Computed properties of TaPt (R-3m)

TaPt was modelled from TaPt (P4/mmm; itself a constructed crystal) by relaxing it anew from the CuPt type structure.

Method
The geometry is from r2SCAN (our DFT code, 500 eV cutoff) under symmetry constraints. Values from PBEsol (our DFT code) follow a separate relaxation.

Computing times, on virtual CPUs of a shared AMD EPYC server
Method | k-points | One run
r2SCAN (our DFT code) | 16×16×16 | 52 s on 1 CPU
PBEsol (our DFT code) | 16×16×16 | 28 s on 1 CPU
SCAN (GPAW) | 16×16×16 | not given
rMS-RPBEl (VASP) | 16×16×16 | not given
HSE06 (our DFT code) | 13×13×13 | 37 s on 6 CPUs
HSE12s (our DFT code) | 13×13×13 | 39 s on 6 CPUs
RPA@r2SCAN (VASP) | n/a | not given
One run is the wall time to compute the 2-atom cell from scratch, at fixed geometry with those k-points, plus any analysis of its bands, orbitals and charges, which differs between methods. The RPA's time for a cell covers about twenty starts of its program, on the primitive cell and several k-meshes, which count as one run.

The plasma energy is the unscreened one, from the bands' slopes on the Fermi surface, which was sampled on a fine grid of its own, and not on the k-mesh. It is not the plasmon's energy, which is shifted by transitions between bands. Among metals that have been measured, Drude fits to optical data mostly come within 10% of such values for simple and noble metals. They are up to about 40% lower for transition metals and their compounds, and lower still for strongly correlated ones. The mean over directions is a root mean square, and can be far from the value in any one direction: here the values in the basal plane and along c differ by a factor of up to 1.6. Spin-orbit coupling can matter with Pt and Ta: in tests on metals with 5d elements, it lowered the plasma energy by 5% typically and 17% at most. The resistivity is only the part that phonons cause in a perfect, ordered crystal, by the Boltzmann equation with harmonic phonons and no thermal expansion. In tests, half of 74 compounds measured 1.1 to 2 times r2SCAN's value, or 1.2 to 2.1 times PBEsol's, in part from their defects. A quarter measured more, carbides often several times as much, and a few about a third less than was computed. Spin-orbit coupling is left out, and can matter with Pt or Ta: in tests with Ta, W, Re, Ir and Pt, leaving it out put the resistivity 4 to 36% low. The mean over directions is the inverse of the mean conductivity, and is near a polycrystal's value.

Properties
Property | r2SCAN | PBEsol
Formation energy (eV/atom) | −0.361 | −0.365
Volume per atom (Å³) | 16.40 | 16.13
Resistivity from phonons at 300 K (mean over directions), in μΩ cm | 11.3 | 9.2
Drude plasma energy (mean over directions), in eV | 6.93 | 6.92

It has no band gap in r2SCAN, and the states at the Fermi level are mainly Ta d and Pt d. It has none in HSE06 or HSE12s either.

Stability
At 0 K, r2SCAN finds no imaginary vibration in a supercell of 250 atoms. In r2SCAN another structure, of space group P4/mmm, lies 330 meV/atom lower. The RPA's numerical error is about 5 meV per atom in a crystal with a clear gap and 15 in one without, or at times three times that, so it doesn't resolve smaller differences. Between two structures, the frozen 4f shell of Ta can add up to 5 meV per atom for each 1% by which their volumes differ. In RPA@r2SCAN (VASP), at the r2SCAN geometry, this crystal's formation energy from the elements is −0.378 eV/atom, and another structure, of space group P4/mmm, lies 300 meV/atom lower.

Structure
The crystal is trigonal (R-3m). Its primitive cell in JSON:
{"lattice_angstrom": [[-1.4253, 2.4687, 0.0], [2.8506, 0.0, 0.0], [1.4253, -0.8229, -4.66]], "species": ["Ta", "Pt"], "fractional": [[0.0, 0.0, 0.0], [0.5, 0.5, 0.5]]}